Relaxed structures from a DFT study of Ru(CO)4 adsorbed on Al-terminated RuAl(100)

They can include metastable forms and reference structures, such as a clean host or a free molecule. Learned potentials proposed many of the starting structures, and made any amorphous part.

A slab (Al48C4O4Ru37), relaxed in rev-vdW-DF2 with the first 48 atoms held:
93
Lattice="10.7907 0 0 -4.1503 9.9606 0 0 0 27.5" pbc="T T F"
Al 0 0 6
Al 4.15 0.83 6
Al 8.3 1.66 6
Al 1.66 2.49 6
Al 5.81 3.32 6
Al -0.83 4.15 6
Al 3.32 4.98 6
Al 7.471 5.81 6
Al 0.83 6.64 6
Al 4.98 7.471 6
Al -1.66 8.3 6
Al 2.49 9.131 6
Ru 2.075 0.415 7.496
Ru 6.225 1.245 7.496
Ru -0.415 2.075 7.496
Ru 3.735 2.905 7.496
Ru 7.886 3.735 7.496
Ru 1.245 4.565 7.496
Ru 5.395 5.395 7.496
Ru -1.245 6.225 7.496
Ru 2.905 7.056 7.496
Ru 7.055 7.886 7.496
Ru 0.415 8.716 7.496
Ru 4.565 9.546 7.496
Al 0 0 8.993
Al 4.15 0.83 8.993
Al 8.3 1.66 8.993
Al 1.66 2.49 8.993
Al 5.81 3.32 8.993
Al -0.83 4.15 8.993
Al 3.32 4.98 8.993
Al 7.471 5.81 8.993
Al 0.83 6.64 8.993
Al 4.98 7.471 8.993
Al -1.66 8.3 8.993
Al 2.49 9.131 8.993
Ru 2.075 0.415 10.489
Ru 6.225 1.245 10.489
Ru -0.415 2.075 10.489
Ru 3.735 2.905 10.489
Ru 7.886 3.735 10.489
Ru 1.245 4.565 10.489
Ru 5.395 5.395 10.489
Ru -1.245 6.225 10.489
Ru 2.905 7.056 10.489
Ru 7.055 7.886 10.489
Ru 0.415 8.716 10.489
Ru 4.565 9.546 10.489
Al 4.109 0.827 11.946
Al 2.502 9.114 11.95
Al -0.001 0.011 12.003
Al 8.316 1.662 11.975
Al 1.652 2.488 11.974
Al 5.825 3.342 11.963
Al -0.823 4.129 11.985
Al 3.321 4.978 11.965
Al 7.461 5.818 11.98
Al 0.838 6.634 11.956
Al 4.997 7.472 11.976
Al -1.682 8.314 11.966
Ru 6.165 1.226 13.425
Ru 2.053 0.422 13.547
Ru 3.776 2.916 13.515
Ru 7.914 3.725 13.539
Ru 1.24 4.55 13.545
Ru 5.407 5.394 13.537
Ru -1.243 6.25 13.468
Ru 2.906 7.047 13.509
Ru 0.411 8.718 13.5
Ru 4.578 9.547 13.52
Ru 7.057 7.891 13.607
Ru -0.472 2.084 13.723
Al 4.138 0.822 14.779
Al 8.053 1.568 14.817
Al 1.757 2.505 14.778
Al 5.859 3.305 14.824
Al 3.334 4.985 14.791
Al 7.507 5.779 14.827
Al 0.826 6.652 14.774
Al 4.962 7.471 14.805
Al -1.636 8.299 14.8
Al 2.491 9.127 14.757
Al -0.806 4.307 14.891
Al -4.118 9.919 14.98
C 9.947 2.018 15.709
O -0.318 1.099 16.491
Ru 8.295 3.413 16.629
C 6.977 4.604 17.373
C 7.693 1.893 17.633
C -1.028 4.1 17.644
O 6.232 5.248 17.99
O 7.388 0.991 18.29
O -0.19 4.468 18.355

A slab (Al48C4O4Ru37), relaxed in rev-vdW-DF2 with the first 48 atoms held:
93
Lattice="10.7907 0 0 -4.1503 9.9606 0 0 0 27.5" pbc="T T F"
Al 0 0 6
Al 4.15 0.83 6
Al 8.3 1.66 6
Al 1.66 2.49 6
Al 5.81 3.32 6
Al -0.83 4.15 6
Al 3.32 4.98 6
Al 7.471 5.81 6
Al 0.83 6.64 6
Al 4.98 7.471 6
Al -1.66 8.3 6
Al 2.49 9.131 6
Ru 2.075 0.415 7.496
Ru 6.225 1.245 7.496
Ru -0.415 2.075 7.496
Ru 3.735 2.905 7.496
Ru 7.886 3.735 7.496
Ru 1.245 4.565 7.496
Ru 5.395 5.395 7.496
Ru -1.245 6.225 7.496
Ru 2.905 7.056 7.496
Ru 7.055 7.886 7.496
Ru 0.415 8.716 7.496
Ru 4.565 9.546 7.496
Al 0 0 8.993
Al 4.15 0.83 8.993
Al 8.3 1.66 8.993
Al 1.66 2.49 8.993
Al 5.81 3.32 8.993
Al -0.83 4.15 8.993
Al 3.32 4.98 8.993
Al 7.471 5.81 8.993
Al 0.83 6.64 8.993
Al 4.98 7.471 8.993
Al -1.66 8.3 8.993
Al 2.49 9.131 8.993
Ru 2.075 0.415 10.489
Ru 6.225 1.245 10.489
Ru -0.415 2.075 10.489
Ru 3.735 2.905 10.489
Ru 7.886 3.735 10.489
Ru 1.245 4.565 10.489
Ru 5.395 5.395 10.489
Ru -1.245 6.225 10.489
Ru 2.905 7.056 10.489
Ru 7.055 7.886 10.489
Ru 0.415 8.716 10.489
Ru 4.565 9.546 10.489
Al 4.165 0.83 11.98
Al 8.283 1.669 11.956
Al 1.678 2.479 11.958
Al 5.808 3.319 11.982
Al -0.845 4.163 11.956
Al 3.313 4.977 11.964
Al 7.471 5.813 11.982
Al 0.82 6.652 11.985
Al 4.98 7.479 11.964
Al -1.654 8.287 11.98
Al 2.476 9.136 11.985
Al -4.134 9.948 11.958
Ru 2.084 0.409 13.525
Ru -0.411 2.072 13.496
Ru 3.773 2.91 13.55
Ru 7.881 3.738 13.499
Ru 1.213 4.548 13.463
Ru 5.32 5.446 13.542
Ru 2.922 7.044 13.543
Ru 0.421 8.711 13.548
Ru 4.569 9.581 13.463
Ru 6.23 1.255 13.6
Ru -1.253 6.217 13.6
Ru 7.065 7.848 13.55
Al 4.148 0.824 14.819
Al 8.324 1.674 14.792
Al 1.662 2.491 14.767
Al -0.834 4.123 14.792
Al 0.87 6.612 14.827
Al -1.655 8.305 14.818
Al 2.532 9.104 14.827
Al 6.64 9.958 14.768
Al 5.873 3.374 14.912
Al 3.167 4.883 14.859
Al 7.445 5.731 14.912
Al 5.012 7.649 14.86
C 5.085 5.6 15.555
O 6.085 4.933 16.267
Ru 3.382 6.737 16.644
C 1.923 7.735 17.39
C 3.037 5.156 17.666
C 4.728 7.618 17.681
O 1.101 8.298 17.99
O 2.87 4.241 18.355
O 5.522 8.093 18.375

A slab (Al48C4O4Ru37), relaxed in rev-vdW-DF2 with the first 48 atoms held:
93
Lattice="10.7907 0 0 -4.1503 9.9606 0 0 0 27.5" pbc="T T F"
Al 0 0 6
Al 4.15 0.83 6
Al 8.3 1.66 6
Al 1.66 2.49 6
Al 5.81 3.32 6
Al -0.83 4.15 6
Al 3.32 4.98 6
Al 7.471 5.81 6
Al 0.83 6.64 6
Al 4.98 7.471 6
Al -1.66 8.3 6
Al 2.49 9.131 6
Ru 2.075 0.415 7.496
Ru 6.225 1.245 7.496
Ru -0.415 2.075 7.496
Ru 3.735 2.905 7.496
Ru 7.886 3.735 7.496
Ru 1.245 4.565 7.496
Ru 5.395 5.395 7.496
Ru -1.245 6.225 7.496
Ru 2.905 7.056 7.496
Ru 7.055 7.886 7.496
Ru 0.415 8.716 7.496
Ru 4.565 9.546 7.496
Al 0 0 8.993
Al 4.15 0.83 8.993
Al 8.3 1.66 8.993
Al 1.66 2.49 8.993
Al 5.81 3.32 8.993
Al -0.83 4.15 8.993
Al 3.32 4.98 8.993
Al 7.471 5.81 8.993
Al 0.83 6.64 8.993
Al 4.98 7.471 8.993
Al -1.66 8.3 8.993
Al 2.49 9.131 8.993
Ru 2.075 0.415 10.489
Ru 6.225 1.245 10.489
Ru -0.415 2.075 10.489
Ru 3.735 2.905 10.489
Ru 7.886 3.735 10.489
Ru 1.245 4.565 10.489
Ru 5.395 5.395 10.489
Ru -1.245 6.225 10.489
Ru 2.905 7.056 10.489
Ru 7.055 7.886 10.489
Ru 0.415 8.716 10.489
Ru 4.565 9.546 10.489
Al 4.165 0.83 11.98
Al 8.283 1.668 11.956
Al 1.678 2.479 11.958
Al 5.808 3.319 11.982
Al -0.845 4.163 11.956
Al 3.313 4.977 11.964
Al 7.471 5.813 11.982
Al 0.82 6.652 11.985
Al 4.98 7.479 11.965
Al -1.654 8.287 11.98
Al 2.476 9.135 11.985
Al -4.134 9.948 11.958
Ru 2.084 0.409 13.525
Ru -0.411 2.072 13.496
Ru 3.773 2.91 13.549
Ru 7.881 3.738 13.498
Ru 1.213 4.548 13.463
Ru 5.32 5.446 13.542
Ru 2.922 7.044 13.543
Ru 0.421 8.711 13.548
Ru 4.569 9.581 13.463
Ru 6.23 1.255 13.6
Ru -1.253 6.217 13.599
Ru 7.065 7.848 13.55
Al 4.148 0.824 14.819
Al 8.324 1.674 14.792
Al 1.663 2.491 14.767
Al -0.834 4.123 14.792
Al 0.87 6.612 14.827
Al -1.655 8.305 14.818
Al 2.532 9.104 14.827
Al -4.15 9.958 14.768
Al 5.873 3.374 14.912
Al 3.168 4.883 14.857
Al 7.444 5.731 14.912
Al 5.013 7.649 14.861
C 5.084 5.598 15.555
O 6.085 4.93 16.267
Ru 3.383 6.735 16.645
C 1.944 7.761 17.392
C 2.995 5.154 17.653
C 4.743 7.577 17.696
O 1.133 8.339 17.992
O 2.798 4.24 18.335
O 5.547 8.027 18.395

A slab (Al48C4O4Ru37), relaxed in rev-vdW-DF2 with the first 48 atoms held:
93
Lattice="10.7907 0 0 -4.1503 9.9606 0 0 0 27.5" pbc="T T F"
Al 0 0 6
Al 4.15 0.83 6
Al 8.3 1.66 6
Al 1.66 2.49 6
Al 5.81 3.32 6
Al -0.83 4.15 6
Al 3.32 4.98 6
Al 7.471 5.81 6
Al 0.83 6.64 6
Al 4.98 7.471 6
Al -1.66 8.3 6
Al 2.49 9.131 6
Ru 2.075 0.415 7.496
Ru 6.225 1.245 7.496
Ru -0.415 2.075 7.496
Ru 3.735 2.905 7.496
Ru 7.886 3.735 7.496
Ru 1.245 4.565 7.496
Ru 5.395 5.395 7.496
Ru -1.245 6.225 7.496
Ru 2.905 7.056 7.496
Ru 7.055 7.886 7.496
Ru 0.415 8.716 7.496
Ru 4.565 9.546 7.496
Al 0 0 8.993
Al 4.15 0.83 8.993
Al 8.3 1.66 8.993
Al 1.66 2.49 8.993
Al 5.81 3.32 8.993
Al -0.83 4.15 8.993
Al 3.32 4.98 8.993
Al 7.471 5.81 8.993
Al 0.83 6.64 8.993
Al 4.98 7.471 8.993
Al -1.66 8.3 8.993
Al 2.49 9.131 8.993
Ru 2.075 0.415 10.489
Ru 6.225 1.245 10.489
Ru -0.415 2.075 10.489
Ru 3.735 2.905 10.489
Ru 7.886 3.735 10.489
Ru 1.245 4.565 10.489
Ru 5.395 5.395 10.489
Ru -1.245 6.225 10.489
Ru 2.905 7.056 10.489
Ru 7.055 7.886 10.489
Ru 0.415 8.716 10.489
Ru 4.565 9.546 10.489
Al 0.002 0.016 11.981
Al 4.142 0.83 11.971
Al 8.31 1.661 11.972
Al 1.658 2.474 11.981
Al 5.811 3.319 11.966
Al -0.829 4.157 11.992
Al 3.323 4.976 11.968
Al 7.482 5.815 11.985
Al 0.818 6.635 11.984
Al 4.979 7.475 11.968
Al -1.661 8.293 11.992
Al 2.49 9.133 11.965
Ru 6.226 1.245 13.513
Ru 3.742 2.896 13.528
Ru 7.889 3.741 13.505
Ru 1.25 4.563 13.506
Ru 5.402 5.396 13.509
Ru 2.901 7.056 13.507
Ru 7.052 7.888 13.508
Ru 0.413 8.711 13.502
Ru 4.559 9.555 13.528
Ru 2.079 0.395 13.563
Ru -0.417 2.096 13.564
Ru -1.244 6.226 13.558
Al 4.161 0.807 14.8
Al 8.291 1.683 14.801
Al 1.665 2.502 14.802
Al 5.83 3.329 14.786
Al 3.319 4.984 14.78
Al 4.983 7.467 14.78
Al 2.471 9.122 14.785
Al 6.637 9.95 14.802
Al -0.835 4.19 14.912
Al 7.451 5.811 14.895
Al 0.853 6.641 14.889
Al -1.653 8.263 14.91
Ru -1.24 6.23 16.736
C 7.544 5.835 16.998
C 0.772 6.626 16.988
C -0.923 4.677 17.814
C -1.537 7.801 17.793
O 6.796 5.687 17.9
O 1.521 6.776 17.889
O -0.742 3.797 18.544
O -1.695 8.696 18.511

A slab (Al48C4O4Ru37), relaxed in rev-vdW-DF2 with the first 48 atoms held:
93
Lattice="10.7907 0 0 -4.1503 9.9606 0 0 0 27.5" pbc="T T F"
Al 0 0 6
Al 4.15 0.83 6
Al 8.3 1.66 6
Al 1.66 2.49 6
Al 5.81 3.32 6
Al -0.83 4.15 6
Al 3.32 4.98 6
Al 7.471 5.81 6
Al 0.83 6.64 6
Al 4.98 7.471 6
Al -1.66 8.3 6
Al 2.49 9.131 6
Ru 2.075 0.415 7.496
Ru 6.225 1.245 7.496
Ru -0.415 2.075 7.496
Ru 3.735 2.905 7.496
Ru 7.886 3.735 7.496
Ru 1.245 4.565 7.496
Ru 5.395 5.395 7.496
Ru -1.245 6.225 7.496
Ru 2.905 7.056 7.496
Ru 7.055 7.886 7.496
Ru 0.415 8.716 7.496
Ru 4.565 9.546 7.496
Al 0 0 8.993
Al 4.15 0.83 8.993
Al 8.3 1.66 8.993
Al 1.66 2.49 8.993
Al 5.81 3.32 8.993
Al -0.83 4.15 8.993
Al 3.32 4.98 8.993
Al 7.471 5.81 8.993
Al 0.83 6.64 8.993
Al 4.98 7.471 8.993
Al -1.66 8.3 8.993
Al 2.49 9.131 8.993
Ru 2.075 0.415 10.489
Ru 6.225 1.245 10.489
Ru -0.415 2.075 10.489
Ru 3.735 2.905 10.489
Ru 7.886 3.735 10.489
Ru 1.245 4.565 10.489
Ru 5.395 5.395 10.489
Ru -1.245 6.225 10.489
Ru 2.905 7.056 10.489
Ru 7.055 7.886 10.489
Ru 0.415 8.716 10.489
Ru 4.565 9.546 10.489
Al 4.158 0.838 11.945
Al -1.673 8.293 11.947
Al 8.288 1.658 11.974
Al 1.647 2.505 11.956
Al 5.817 3.335 11.988
Al -0.837 4.155 11.967
Al 3.339 4.981 11.983
Al 7.459 5.802 11.994
Al 0.849 6.638 11.966
Al 4.99 7.461 11.991
Al 2.502 9.124 11.972
Al 6.619 9.956 11.964
Ru 2.065 0.423 13.485
Ru -0.427 2.075 13.509
Ru 3.731 2.881 13.48
Ru 1.237 4.6 13.534
Ru -1.215 6.24 13.526
Ru 7.072 7.885 13.513
Ru 0.405 8.727 13.451
Ru 6.218 1.224 13.554
Ru 7.883 3.741 13.555
Ru 2.962 7.017 13.574
Ru 4.522 9.534 13.559
Ru 5.383 5.417 13.672
Al 10.788 0.001 14.769
Al 4.122 0.818 14.776
Al 8.299 1.661 14.804
Al 1.649 2.492 14.762
Al 5.793 3.289 14.798
Al -0.819 4.153 14.787
Al 7.565 5.834 14.847
Al -1.651 8.327 14.762
Al 3.254 4.814 14.874
Al 0.806 6.735 14.878
Al 5.108 7.588 14.936
Al 2.391 9.101 14.888
C 3.083 6.892 15.594
O 2.038 7.607 16.226
Ru 4.522 5.902 16.819
O 7.561 5.825 16.963
C 6.366 5.798 17.08
C 3.751 4.299 17.586
O 3.333 3.363 18.128
C 4.096 7.153 18.205
O 3.845 7.917 19.03
